Relaxed surfaces of Y5Nb2O12 (C2/m)

Miller indices refer to the conventional cell with roughly a = 12.5 Å, b = 5.9 Å, c = 7.5 Å, beta = 107.5°. A slab's termination, or an adsorbate's site, needn't be the most stable one. Unless it was free, the lattice is the bulk crystal's, which may come from another functional.

A (110) slab (8 Nb, 48 O and 20 Y atoms), relaxed in r2SCAN+rVV10 with the first 30 atoms held:
76
Lattice="8.5626 0 0 -0.9257 11.2776 0 0 0 25.2838" pbc="T T F"
O 3.382 0.469 10.638
O 7.201 6.108 10.638
O 1.097 3.314 10.775
O 4.916 8.952 10.775
Y 8.022 1.827 11.314
Y 5.426 4.79 11.275
Y 3.277 7.466 11.314
Y 0.682 10.428 11.275
Nb 4.658 1.531 11.654
Nb -0.086 7.17 11.654
O 6.048 2.689 12.373
O 3.53 5.434 12.389
O 1.303 8.327 12.373
O 7.348 11.072 12.389
O 5.107 0.019 12.895
O 3.256 2.243 12.901
Y 1.81 3.95 12.898
O 0.363 5.657 12.895
O 7.075 7.881 12.901
Y 5.628 9.589 12.898
O 0.089 2.466 13.406
O 6.134 5.211 13.422
O 3.908 8.105 13.406
O 1.39 10.85 13.422
Nb 3.705 0.73 14.142
Nb 7.523 6.369 14.142
Y 0.342 0.434 14.482
Y 6.755 3.11 14.521
Y 4.16 6.073 14.482
Y 2.011 8.749 14.521
O 7.117 1.595 7.613
O 5.11 3.941 7.65
O 2.373 7.234 7.613
O 0.366 9.58 7.65
Y 3.486 5.382 8.077
Y 7.305 11.021 8.077
O 4.282 1.221 8.231
O 1.891 4.029 8.246
O -0.462 6.86 8.231
O 5.709 9.667 8.246
Nb 5.746 2.437 8.541
Nb 1.002 8.076 8.541
Y 2.422 2.178 9.343
Y 0.116 4.828 9.336
Y 6.24 7.816 9.343
Y 3.934 10.467 9.336
O 0.738 0.65 9.746
O 4.556 6.289 9.746
O 6.956 3.461 9.801
O 2.212 9.1 9.801
O 6.059 0.907 10.263
O 4.273 3.053 10.286
O 1.315 6.546 10.263
O -0.471 8.692 10.286
O 2.588 4.519 14.967
O 6.406 10.158 14.967
O 4.917 1.851 15.129
O 0.173 7.489 15.129
O 8.066 4.749 15.54
O 3.322 10.388 15.54
O 2.165 1.493 15.562
O 5.983 7.131 15.562
O 7.569 1.565 15.799
O 2.825 7.203 15.799
O 5.3 4.424 16.247
O 0.555 10.063 16.247
Y 6.162 0.149 16.535
Y 1.417 5.788 16.535
Nb 2.893 0.029 16.597
Y 3.438 3.204 16.588
Nb 6.711 5.668 16.597
Y 7.256 8.843 16.588
O 3.996 1.013 17.694
O 7.814 6.652 17.694
O 2.342 4.436 17.771
O 6.16 10.075 17.771

A (31-2) slab (16 Nb, 96 O and 40 Y atoms), relaxed in r2SCAN+rVV10 with the first 56 atoms held:
152
Lattice="10.7311 0 0 0.3149 17.1211 0 0 0 26.8371" pbc="T T F"
Nb 8.976 5.617 11.386
Nb 9.133 14.177 11.386
O 10.487 7.022 11.722
O 10.644 15.583 11.722
O 0.195 1.634 11.866
O 5.502 6.004 11.87
O 0.352 10.195 11.866
O 5.659 14.565 11.87
Y 2.391 0.881 12.04
Y 2.548 9.442 12.04
O 4.587 0.128 12.215
O 10.169 4.319 12.211
O 4.744 8.689 12.215
O 10.326 12.879 12.211
O 5.183 3.301 12.359
O 5.341 11.862 12.359
Nb 6.695 4.706 12.694
Nb 6.852 13.267 12.694
Y 6.363 1.349 13.055
O 8.09 6.082 13.126
Y 6.52 9.909 13.055
O 8.248 14.643 13.126
O 8.531 0.678 13.239
O 3.247 5.104 13.163
Y 1.072 5.852 13.203
O 8.689 9.238 13.239
O 3.404 13.664 13.163
Y 1.229 14.412 13.203
Y 9.791 2.552 13.634
O 2.332 7.725 13.598
Y 9.949 11.112 13.634
O 2.489 16.286 13.598
O 2.773 2.321 13.711
O 7.616 3.3 13.674
O 2.93 10.881 13.711
O 7.774 11.86 13.674
Y 4.5 7.055 13.782
Y 4.658 15.615 13.782
Nb 4.168 3.697 14.143
Nb 4.326 12.258 14.143
O 5.68 5.102 14.478
O 5.837 13.663 14.478
O 0.694 4.085 14.627
O 6.276 8.275 14.622
O 0.852 12.645 14.627
O 6.434 16.836 14.622
Y 8.472 7.522 14.797
Y 8.63 16.083 14.797
O 5.361 2.399 14.967
O 10.668 6.769 14.971
O 5.519 10.96 14.967
O 10.826 15.33 14.971
O 0.376 1.381 15.115
O 0.534 9.942 15.115
Nb 1.888 2.786 15.451
Nb 2.045 11.347 15.451
O 2.196 0.35 7.558
O 2.353 8.911 7.559
Y 0.059 1.122 7.885
Y 0.217 9.682 7.885
O 1.753 6.27 8.284
O 1.91 14.83 8.284
O 1.202 2.747 8.352
O 1.36 11.307 8.353
Y 3.335 2.156 8.602
Y 3.493 10.716 8.602
Nb 3.123 7.547 8.755
Nb 3.28 16.109 8.755
O 4.492 0.303 8.936
O 4.65 8.863 8.935
O 5.031 3.384 9.13
O 5.188 11.945 9.13
O 10.499 8.077 9.196
O 10.656 16.638 9.196
O 9.276 2.009 9.285
O 9.432 10.569 9.284
O 4.414 6.289 9.373
O 4.571 14.849 9.372
Y 7.078 2.714 9.531
O 10.039 5.074 9.538
Y 7.236 11.275 9.531
O 10.197 13.635 9.538
Nb 0.565 6.454 9.855
Nb 0.723 15.015 9.855
O 2.243 7.957 10.326
O 2.401 16.517 10.326
Y 0.481 3.284 10.384
Y 0.639 11.845 10.384
O 8.016 7.063 10.483
Y 5.869 7.739 10.488
O 8.173 15.624 10.482
Y 6.027 16.299 10.488
O 2.691 2.601 10.617
O 2.848 11.161 10.617
Y 3.939 4.552 10.849
Y 4.097 13.112 10.848
O 6.969 1.084 10.867
O 7.528 4.185 10.916
O 1.721 5.242 10.892
O 7.127 9.644 10.867
O 7.686 12.745 10.916
O 1.879 13.802 10.893
Y 9.156 0.35 11.029
Y 9.314 8.911 11.029
Y 1.707 8.053 15.808
Y 1.864 16.614 15.808
O 9.142 3.162 15.944
O 3.335 4.218 15.921
O 9.299 11.722 15.945
O 3.493 12.779 15.921
Y 6.924 3.852 15.989
O 3.894 7.32 15.97
Y 7.081 12.412 15.988
O 4.051 15.88 15.97
O 8.172 5.803 16.22
O 8.33 14.363 16.22
Y 4.994 0.665 16.349
Y 5.152 9.225 16.349
O 2.847 1.34 16.355
O 3.005 9.9 16.354
O 8.62 0.447 16.511
Y 10.382 5.119 16.453
O 8.777 9.007 16.511
Y 10.54 13.68 16.454
Nb 10.298 1.949 16.982
Nb 10.456 10.51 16.982
O 0.823 3.329 17.299
Y 3.785 5.689 17.306
O 0.981 11.89 17.299
Y 3.942 14.25 17.306
O 6.449 2.114 17.465
O 6.607 10.675 17.464
O 0.364 0.326 17.641
O 1.588 6.395 17.553
O 0.522 8.887 17.641
O 1.745 14.955 17.552
O 5.832 5.019 17.707
O 5.989 13.58 17.707
O 6.37 8.101 17.902
O 6.528 16.661 17.901
Nb 7.74 0.855 18.082
Nb 7.898 9.417 18.082
Y 7.528 6.248 18.235
Y 7.685 14.808 18.236
O 9.661 5.657 18.484
O 9.818 14.217 18.485
O 9.111 2.134 18.553
O 9.268 10.694 18.553
Y 10.804 7.282 18.952
Y 10.962 15.842 18.952
O 8.667 8.053 19.278
O 8.825 16.614 19.279

A (71-1) slab (16 Nb, 96 O and 40 Y atoms), relaxed in r2SCAN+rVV10 with the first 64 atoms held:
152
Lattice="9.417 0 0 4.6013 16.0157 0 0 0 29.5554" pbc="T T F"
O 6.09 6.658 11.931
O 2.28 1.487 11.989
Y 5.061 13.717 12.221
Y 9.33 1.23 12.297
Y 2.487 7.474 12.259
O 12.111 13.461 12.529
O 8.301 8.29 12.587
O 5.244 3.631 12.687
Nb 6.236 8.596 12.7
O 7.315 13.46 12.674
O 9.984 3.49 12.777
O 4.238 8.774 12.761
Y 2.994 3.545 13.113
Y 7.746 15.674 13.084
O 6.502 10.444 13.436
O 10.173 15.729 13.421
O 3.425 5.759 13.523
Nb 4.504 10.623 13.497
O 5.495 15.588 13.511
O 11.856 10.929 13.61
O 8.045 5.757 13.668
Y 6.226 1.972 13.9
Y 8.253 11.745 13.938
Y 5.678 5.501 13.976
O 3.859 1.716 14.208
O 4.65 12.561 14.266
O 8.479 1.715 14.353
O 11.01 7.902 14.366
Nb 12.002 12.867 14.379
O 10.003 13.045 14.44
O 6.332 7.761 14.456
Y 8.91 3.929 14.763
Y 8.76 7.816 14.792
O 1.92 3.984 15.1
O 12.268 14.715 15.115
O 6.66 3.843 15.19
O 9.191 10.03 15.202
Nb 10.269 14.894 15.176
O 4.394 10.028 15.347
O 8.204 15.2 15.289
Y 0 0 15.617
Y 2.574 6.243 15.579
Y 11.444 9.772 15.655
O 5.814 0.816 15.945
O 9.624 5.987 15.887
O 4.828 5.986 16.032
O 7.359 12.173 16.045
Nb 3.749 1.122 16.058
O 1.751 1.301 16.119
O 12.098 12.032 16.135
Y 5.259 8.2 16.442
Y 5.108 12.087 16.471
O 4.015 2.97 16.794
O 7.686 8.255 16.778
Nb 2.017 3.149 16.855
O 3.008 8.114 16.869
O 5.539 14.301 16.881
O 9.369 3.455 16.968
O 10.16 14.299 17.026
Y 5.766 4.271 17.296
Y 8.34 10.514 17.258
Y 7.793 14.043 17.334
O 2.163 5.087 17.624
O 5.973 10.258 17.566
O 2.125 6.87 7.829
O 12.681 14.272 7.88
O 9.167 14.77 7.925
Y 9.489 6.897 8.195
O 2.602 3.066 8.428
Nb 10.944 14.198 8.506
O 4.855 8.913 8.661
O 9.768 8.879 8.652
Y 3.02 5.239 9
Y 2.616 8.839 9.036
O 2.2 0.165 9.06
Y 4.963 14.999 9.128
O 10.062 5.067 9.258
O 10.904 15.914 9.343
Nb 4.169 0.119 9.377
O 5.235 5.038 9.36
O 12.527 10.982 9.436
O 7.578 11.153 9.539
Y 5.343 10.819 9.673
Y 5.593 7.222 9.781
O 4.561 1.901 10.025
Nb 2.431 2.093 9.952
O 7.996 7.146 9.981
O 10.567 13.227 10.066
O 5.872 13.378 10.103
O 9.683 2.266 10.23
O 3.42 7.074 10.292
Y 8.72 9.507 10.484
Y 8.144 12.877 10.629
Y 6.013 3.438 10.691
Nb 9.967 4.059 10.857
O 6.352 9.175 10.884
O 2.555 4.064 10.952
O 8.787 15.199 10.984
O 13.466 15.372 11.021
O 7.968 4.528 11.087
O 11.021 9.21 11.082
Y 11.501 11.385 11.305
Y 11.24 15.35 11.512
O 10.07 6.127 11.742
Nb 8.214 6.356 11.801
O 9.205 11.382 11.826
O 4.48 11.479 11.751
O 7.066 1.504 11.86
O 8.464 0.363 17.729
O 10.603 10.24 17.695
O 3.773 0.265 17.804
Nb 9.456 5.388 17.755
O 7.6 5.618 17.813
Y 11.031 12.41 18.043
Y 6.169 0.36 18.251
O 6.648 2.535 18.473
O 9.702 7.217 18.468
O 8.805 12.388 18.534
O 5.697 7.681 18.603
O 4.067 12.561 18.571
O 1.9 2.569 18.672
Nb 7.703 7.686 18.698
Y 11.657 8.306 18.865
Y 4.71 14.883 18.926
Y 8.95 2.238 19.071
O 4.832 4.671 19.264
O 7.987 9.479 19.325
O 3.692 9.843 19.531
O 6.982 14.382 19.452
O 11.704 14.533 19.489
O 9.674 4.598 19.574
Nb 5.822 9.652 19.603
Y 2.659 4.523 19.774
Y 2.909 0.925 19.882
O 0.674 0.592 20.016
O 5.143 0.762 20.12
O 3.018 6.707 20.195
Nb 4.083 11.625 20.179
O 11.367 11.846 20.213
O 7.607 6.678 20.297
Y 7.891 12.762 20.427
Y 5.636 2.905 20.519
O 6.053 11.579 20.496
Y 5.233 6.505 20.555
O 3.397 2.832 20.894
O 7.902 2.866 20.903
Nb 11.327 13.563 21.049
O 5.65 8.679 21.128
Y 8.181 4.848 21.36
O 13.104 12.991 21.63
O 6.128 4.875 21.727
O 9.59 13.488 21.675

A (001) slab (8 Nb, 48 O and 20 Y atoms, net moment 0.3 μB), relaxed in r2SCAN+rVV10 with the first 32 atoms held:
76
Lattice="6.8104 0 0 -1.7596 10.5858 0 0 0 28.1765" pbc="T T F"
O 4.81 2.679 11.531
O -0.816 5.162 11.532
O 0.525 7.972 11.531
O 1.709 10.455 11.532
Nb 6.405 1.734 12.125
Nb 0.921 4.516 12.126
Nb 2.12 7.027 12.125
Nb 3.447 9.809 12.126
O 1.331 1.089 12.72
O 2.516 3.572 12.72
O 3.857 6.382 12.72
O 5.041 8.865 12.72
Y 4.602 4.301 13.357
Y 0.317 9.594 13.357
O 5.404 0.671 13.502
O -0.133 3.312 13.47
O 1.119 5.964 13.502
O 2.392 8.605 13.47
Y 1.725 2.425 14.675
Y 4.25 7.718 14.675
O 2.607 0.374 15.12
O 3.875 3.03 15.12
O 5.133 5.666 15.12
O -0.41 8.323 15.12
Y 4.8 0.958 15.638
Y 0.515 6.25 15.638
O 0.183 1.542 16.156
O 1.441 4.178 16.156
O 2.709 6.834 16.156
O 3.967 9.471 16.156
Y 3.591 4.783 16.601
Y -0.694 10.076 16.601
Y 3.844 1.418 7.799
Y -0.443 6.705 7.799
O 5.853 1.961 8.221
O 0.397 4.802 8.22
O 1.566 7.254 8.215
O 2.924 10.096 8.215
Y 6.779 0.014 8.72
Y 2.496 5.307 8.716
O 2.206 0.589 9.058
O 3.455 3.206 9.063
O 4.732 5.883 9.062
O -0.831 8.5 9.057
Y 5.689 3.784 9.482
Y 1.405 9.075 9.478
O 6.269 0.257 10.766
O 0.668 2.925 10.766
O 1.983 5.551 10.761
O 3.197 8.226 10.765
Y 2.73 1.947 10.934
Y 5.256 7.239 10.935
O 4.147 1.266 17.813
Y 0.726 2.898 17.906
O 5.459 3.924 17.861
O -0.133 6.563 17.898
Y 3.257 8.195 17.912
O 1.151 9.164 17.868
O 1.47 0.82 18.492
O 2.812 3.63 18.486
O 3.993 6.119 18.499
O -1.48 8.926 18.505
Nb 3.257 0.182 19.256
Nb 4.43 2.646 19.251
Nb 5.746 5.379 19.254
Nb 0.201 8.027 19.262
O 6.16 2.016 19.678
O 0.558 4.508 19.686
O 1.895 7.309 19.697
O 3.077 9.826 19.689
Y 2.569 5.262 19.958
Y -1.711 10.571 19.962
O -0.853 6.901 20.424
O 3.317 1.668 20.526
O 4.532 4.354 20.451
O 0.232 9.615 20.457

A (221) slab (20 Nb, 120 O and 50 Y atoms), relaxed in r2SCAN+rVV10 with the first 70 atoms held:
190
Lattice="13.62 0 0 -5.3169 15.7926 0 0 0 27.9689" pbc="T T F"
O 4.617 0.728 11.913
O 11.427 0.728 11.913
O -1.442 8.62 11.904
O 5.368 8.62 11.904
Y 3.218 9.292 12.239
Y 10.028 9.292 12.239
Y 4.087 2.92 12.323
Y 10.897 2.92 12.323
O 0.891 13.761 12.349
O 7.701 13.761 12.349
O 0.133 5.834 12.359
O 6.943 5.834 12.359
O 2.825 11.641 12.536
O 9.635 11.641 12.536
O 2 3.82 12.681
O 8.81 3.82 12.681
O 4.294 5.285 12.933
O 11.104 5.285 12.933
O -1.848 13.256 13.079
O 4.962 13.256 13.079
O -0.649 3.271 13.256
O 6.161 3.271 13.256
Y 2.208 6.185 13.292
Y 9.018 6.185 13.292
O 0.087 11.137 13.266
O 6.897 11.137 13.266
Y -2.241 15.606 13.375
Y 4.569 15.606 13.375
O 0.926 0.485 13.71
O 7.736 0.485 13.71
O 1.677 8.377 13.701
O 8.487 8.377 13.701
Nb -0.11 13.023 13.924
Nb 6.7 13.023 13.924
Nb -0.921 5.187 14.045
Nb 5.889 5.187 14.045
Y -0.516 9.105 13.984
Y 6.294 9.105 13.984
O 3.359 1.932 14.259
O 10.169 1.932 14.259
O -2.709 9.833 14.267
O 4.101 9.833 14.267
Y 1.209 2.604 14.594
Y 8.019 2.604 14.594
O -1.118 7.073 14.703
O 5.692 7.073 14.703
Y -3.239 12.025 14.677
Y 3.571 12.025 14.677
O -0.383 14.939 14.713
O 6.427 14.939 14.713
O 0.816 4.954 14.89
O 7.626 4.954 14.89
O 1.485 12.925 15.035
O 8.295 12.925 15.035
O -3.032 14.39 15.288
O 3.778 14.39 15.288
O 2.953 6.569 15.433
O 9.763 6.569 15.433
O 4.888 4.449 15.62
O 11.698 4.449 15.62
O -1.165 12.376 15.61
O 5.645 12.376 15.61
Y -5.118 15.29 15.646
Y 1.692 15.29 15.646
Y 2.56 8.918 15.73
Y 9.37 8.918 15.73
O -0.332 1.69 16.056
O 6.478 1.69 16.056
O 0.41 9.59 16.065
O 7.22 9.59 16.065
O 2.599 3.322 7.622
O 9.409 3.322 7.622
O -0.3 2.943 8.141
O 6.51 2.943 8.141
O 0.652 10.938 8.344
O 7.462 10.938 8.344
O 2.545 8.751 8.491
O 9.355 8.751 8.491
Y 4.498 3.803 8.736
Y 11.308 3.803 8.736
Nb 1.358 3 8.935
Nb 8.168 3.001 8.935
Y 0.211 13.226 8.945
Y 7.021 13.226 8.945
O -1.8 13.878 9.145
O 5.01 13.878 9.145
O 3.914 5.807 9.18
O 10.724 5.807 9.18
Nb 2.222 10.386 9.231
Nb 9.032 10.386 9.23
Y 1.96 6.835 9.503
Y 8.77 6.835 9.503
O -0.193 7.527 9.644
O 6.617 7.527 9.644
O 0.533 15.219 9.697
O 7.343 15.219 9.697
O 1.225 4.685 9.873
O 8.035 4.685 9.874
Y 3.771 0.156 9.996
Y 10.581 0.156 9.996
O 3.269 2.372 9.953
O 10.079 2.372 9.953
Y -0.776 9.569 10.03
Y 6.034 9.569 10.029
O 2.13 12.484 9.961
O 8.94 12.484 9.961
O -2.823 10.517 10.12
O 3.987 10.517 10.12
O -0.527 11.925 10.617
O 6.283 11.925 10.617
O 0.645 2.075 10.744
O 7.455 2.075 10.744
O 5.427 4.099 10.779
O 12.237 4.099 10.779
O 1.351 9.863 10.862
O 8.161 9.863 10.862
Y -2.642 12.856 10.908
Y 4.168 12.856 10.908
Y -1.696 6.46 10.959
Y 5.114 6.46 10.959
O -3.125 15.094 11.344
O 3.685 15.094 11.344
O 2.929 7.231 11.398
O 9.739 7.23 11.398
Y 0.022 0.048 11.6
Y 6.832 0.048 11.6
Nb 0.406 3.855 11.57
Nb 7.215 3.855 11.57
Nb 1.083 11.915 11.751
Nb 7.893 11.915 11.751
Nb -2.115 6.295 16.218
Nb 4.695 6.295 16.218
Y 4.263 2.369 16.369
Y 11.073 2.369 16.369
Nb -1.437 14.355 16.399
Nb 5.373 14.355 16.399
O 2.093 3.116 16.625
O 8.903 3.116 16.625
O 2.849 10.98 16.571
O 9.659 10.98 16.571
Y 0.664 11.75 17.01
Y 7.475 11.75 17.01
Y 1.61 5.354 17.061
Y 8.42 5.354 17.061
O -2.383 8.347 17.107
O 4.427 8.347 17.107
O 3.64 0.342 17.224
O 10.45 0.342 17.224
O 0.352 14.111 17.19
O 7.162 14.111 17.19
O -0.505 6.285 17.352
O 6.305 6.285 17.352
O 1.791 7.693 17.849
O 8.601 7.693 17.849
Y -0.255 8.641 17.939
Y 6.555 8.641 17.939
O 1.017 0.045 18.016
O 7.827 0.045 18.016
Y 0.514 2.261 17.973
Y 7.324 2.261 17.973
O 3.648 5.726 18.008
O 10.458 5.726 18.008
O -2.257 13.525 18.095
O 4.553 13.525 18.095
O 5.246 2.991 18.272
O 12.056 2.991 18.272
O -0.839 10.683 18.325
O 5.971 10.683 18.325
Y -2.991 11.375 18.466
Y 3.819 11.375 18.466
Nb 3.557 7.824 18.738
Nb 10.367 7.824 18.738
O 0.768 4.332 18.824
O 7.578 4.332 18.824
O 1.864 12.403 18.789
O 8.674 12.403 18.789
Y -1.243 4.984 19.024
Y 5.567 4.984 19.024
Nb -2.389 15.209 19.034
Nb 4.421 15.21 19.034
Y 1.28 14.407 19.233
Y 8.09 14.407 19.233
O 3.233 9.459 19.478
O 10.043 9.459 19.478
O -1.684 7.272 19.625
O 5.126 7.272 19.625
O -0.731 15.267 19.828
O 6.079 15.267 19.828
O -3.63 14.888 20.347
O 3.18 14.888 20.347

A (31-1) slab (8 Nb, 48 O and 20 Y atoms), relaxed in r2SCAN+rVV10 with the first 38 atoms held:
76
Lattice="8.5626 0 0 -2.7352 9.011 0 0 0 29.388" pbc="T T F"
O 4.531 3.867 11.868
O 3.312 8.45 11.893
O 0.521 7.78 12.062
Y 5.426 1.787 12.222
Nb 0.97 5.828 12.191
Y 6.169 5.39 12.295
O 1.347 3.784 12.419
O 7.201 3.23 12.471
O 5.917 7.668 12.603
Y 1.81 0.16 13.053
O 3.53 1.662 13.503
O 2.246 6.101 13.635
O -0.463 5.546 13.687
Y 3.277 3.94 13.811
Nb -0.086 3.502 13.915
Y 4.02 7.543 13.884
O 0.363 1.55 14.044
O 6.134 0.88 14.214
O 4.916 5.463 14.238
O -0.214 8.452 15.15
O 1.303 4.025 15.174
O 7.075 3.355 15.344
Nb 7.523 1.403 15.473
Y 0.682 6.373 15.504
Y 4.16 0.964 15.577
O 5.165 8.37 15.701
O 2.457 7.815 15.753
O 3.908 3.242 15.885
Y 5.628 4.745 16.335
O -1.214 6.248 16.785
O 0.237 1.675 16.917
O 6.091 1.12 16.969
Y -1.467 8.526 17.093
Y 2.011 3.117 17.166
Nb 3.733 8.087 17.197
O 4.181 6.135 17.326
O 2.907 1.038 17.52
O 1.39 5.465 17.495
O 4.078 1.041 7.726
O 5.416 3.283 8.783
O -2.044 8.308 8.751
Nb 5.417 1.393 8.911
Y 2.278 0.785 9.105
Y -1.313 6.372 9.086
O 3.281 8.449 9.155
O 0.476 7.663 9.316
O 1.998 3.028 9.37
Y 3.776 4.331 9.909
O 7.031 1.621 10.219
O 5.452 6.086 10.225
O 4.228 1.091 10.398
Nb 1.923 7.829 10.55
Y 5.169 8.48 10.545
Y 0.222 2.92 10.681
O 2.396 5.918 10.655
O -0.434 5.249 10.83
O 1.085 0.9 11.039
O 6.352 4.004 18.349
O 5.136 8.667 18.558
Y 7.215 1.984 18.706
O 2.306 7.998 18.733
Y -0.467 5.435 18.843
Nb 2.779 6.087 18.838
O 3.209 3.813 18.99
O 0.406 3.283 19.169
O -0.75 7.83 19.163
Y 3.662 0.574 19.479
O 5.44 1.876 20.018
O 4.226 6.253 20.072
O 1.421 5.466 20.233
Y 5.16 4.12 20.283
Y 6.015 7.544 20.302
Nb 2.021 3.512 20.477
O 2.022 1.621 20.605
O 6.747 5.607 20.637
O 3.36 3.864 21.662

A (311) slab (8 Nb, 48 O and 20 Y atoms, net moment 2 μB), relaxed in r2SCAN+rVV10 with the first 32 atoms held:
76
Lattice="9.4186 0 0 4.0254 9.9475 0 0 0 25.5495" pbc="T T F"
Nb 5.669 0.974 10.713
O 12.55 7.941 10.654
O 2.714 3.854 10.846
O 3.604 0.715 10.911
O 7.512 3.976 10.925
Y 9.879 4.099 11.306
Y 0 0 11.423
Y 3.565 5.849 11.54
O 5.932 5.971 11.922
O 9.84 9.232 11.936
O 10.73 6.093 12.001
Nb 7.775 8.973 12.134
O 0.894 2.007 12.193
O 5.777 8.827 12.251
O 5.573 2.008 12.36
Y 3.145 2.321 12.494
Y 6.647 3.919 13.055
O 4.219 4.232 13.19
O 8.04 7.36 13.299
O 8.897 4.233 13.357
Nb 6.042 7.214 13.416
O 8.48 0.146 13.549
O 3.86 0.268 13.628
O 3.977 6.955 13.613
Y 6.227 0.391 14.009
Y 9.792 6.24 14.126
Y 9.331 2.141 14.243
O 2.28 2.263 14.625
O 6.188 5.525 14.639
O 7.078 2.385 14.703
Nb 4.123 5.265 14.836
O 10.686 8.247 14.895
O 1.781 3.927 7.488
O 8.05 1.748 7.748
Y 0.837 1.702 7.945
O 2.973 1.511 8.133
O 7.641 4.537 8.181
Nb 9.952 5.165 8.18
O 11.12 6.659 8.296
O 6.17 7.582 8.385
Y 4.05 7.654 8.695
Y 3.594 3.523 8.888
Y 7.195 9.452 8.972
Nb 7.534 2.878 9.118
O 4.84 9.835 9.204
O 9.583 3.179 9.316
O 9.506 9.601 9.316
O 5.571 2.578 9.413
O 4.471 5.61 9.439
O 9.205 5.797 9.82
Y 6.852 5.976 9.831
Y 10.268 7.65 10.372
O 7.597 1.216 10.51
O 7.863 7.892 10.527
O 2.195 5.024 15.039
O 5.954 8.295 15.023
Y 3.549 8.537 15.177
Y 2.94 0.264 15.719
O 0.587 0.443 15.729
O 5.321 0.63 16.111
O 4.221 3.662 16.137
O 9.627 3.06 16.233
O 4.311 6.586 16.234
O 8.977 6.352 16.346
Nb 2.257 3.362 16.432
Y 6.622 6.735 16.577
Y 6.198 2.717 16.662
Y 9.767 8.533 16.855
O 7.647 8.606 17.165
O 12.115 9.528 17.253
Nb 9.258 1.075 17.369
O 2.151 1.703 17.368
O 6.819 4.728 17.416
Y 8.955 4.537 17.604
O 11.161 4.492 17.801
O 8.01 2.313 18.061

A (511) slab (12 Nb, 72 O and 30 Y atoms, net moment 2 μB), relaxed in r2SCAN+rVV10 with the first 45 atoms held:
114
Lattice="9.417 0 0 1.7414 13.9224 0 0 0 27.7658" pbc="T T F"
O 7.733 11.463 11.614
Y 3.279 1.434 11.796
O 9.982 5.327 11.978
O 5.185 5.431 12.079
O 6.881 0.633 12.16
Y 2.399 9.124 12.226
Nb 8.947 0.34 12.303
O 1.528 0.173 12.39
O 4.826 9.406 12.419
Y 2.819 5.477 12.477
O 9.566 9.374 12.583
O 2.384 3.253 12.94
Y 9.131 7.149 13.046
O 7.124 3.221 13.104
O 10.422 12.454 13.133
Nb 3.003 12.287 13.22
Y 9.551 3.502 13.297
O 6.765 7.195 13.444
O 5.069 11.994 13.363
O 1.968 7.3 13.545
Y 8.671 11.193 13.727
O 4.217 1.164 13.909
O 8.837 1.268 14.01
O 2.857 10.392 14.091
Y 6.05 4.961 14.158
Nb 4.922 10.1 14.235
O 8.478 5.243 14.35
O 6.921 9.932 14.322
Y 6.47 1.315 14.408
O 3.8 5.211 14.514
O 7.777 13.013 14.871
Y 3.366 2.986 14.978
O 3.1 12.981 15.036
O 4.657 8.291 15.064
Nb 6.655 8.124 15.151
Y 5.527 13.262 15.228
O 8.72 7.831 15.294
O 0.999 3.032 15.375
O 5.619 3.137 15.476
Y 2.906 7.03 15.658
O 9.61 10.924 15.841
O 4.813 11.028 15.941
O 6.509 6.229 16.023
Y 0.285 0.799 16.089
Nb 8.574 5.937 16.166
O 2.508 6.243 8.031
O 2.645 13.765 8.25
O 4.69 3.799 8.546
Y 2.51 4.032 8.598
Y 4.751 13.846 8.711
O 2.55 9.457 8.821
O 9.78 3.828 8.881
Nb 2.439 7.667 9.213
O 4.404 11.87 9.233
Y 9.494 1.622 9.292
Y 2.186 11.769 9.312
O 9.397 11.336 9.418
O 5.527 6.408 9.491
O 7.18 1.45 9.631
O 2.332 1.796 9.676
O 10.084 7.621 9.729
Nb 5.127 4.742 10.086
Y 8.947 5.56 10.071
O 6.437 9.478 10.235
Y 8.359 13.114 10.349
O 7.143 4.232 10.377
O 3.17 4.812 10.408
Y 8.536 9.585 10.489
O 10.655 13.529 10.538
O 6.098 13.624 10.465
O 3.266 7.544 10.956
Y 5.491 11.257 11.027
O 8.005 7.278 11.134
Nb 6.885 2.491 11.202
O 5.047 2.718 11.191
Y 5.831 7.63 11.34
O 9.054 2.215 11.456
O 2.949 11.262 11.526
O 1.063 5.721 16.235
Y 2.463 11.033 16.264
O 2.784 0.984 16.404
O 7.455 1.028 16.461
O 6.785 8.918 16.944
Y 8.779 12.784 16.858
O 1.967 8.862 16.956
O 8.395 4.172 17.06
Y 9.136 9.047 17.07
O 3.022 3.625 17.169
Nb 0.974 3.808 17.304
O 6.455 12.724 17.33
Y 6.469 3.002 17.447
O 1.607 12.84 17.406
O 3.801 6.771 17.796
O 8.394 6.982 17.807
O 0.721 1.992 17.988
Y 5.799 10.531 18.123
O 4.984 1.558 18.225
Y 6.128 6.889 18.173
Nb 2.871 1.724 18.3
O 8.349 10.645 18.443
O 3.457 10.824 18.44
O 5.703 4.756 18.606
O 1.311 4.821 18.782
Y 3.165 8.587 18.8
Y 3.53 4.778 18.947
Nb 6.325 13.69 18.916
O 5.246 8.687 19.159
O 8.363 13.562 19.242
Y 2.562 12.581 19.292
O 4.36 13.805 19.333
O 3.141 2.791 19.782
Nb 8.535 11.787 19.939
O 6.47 11.898 19.951
O 10.317 11.806 20.494
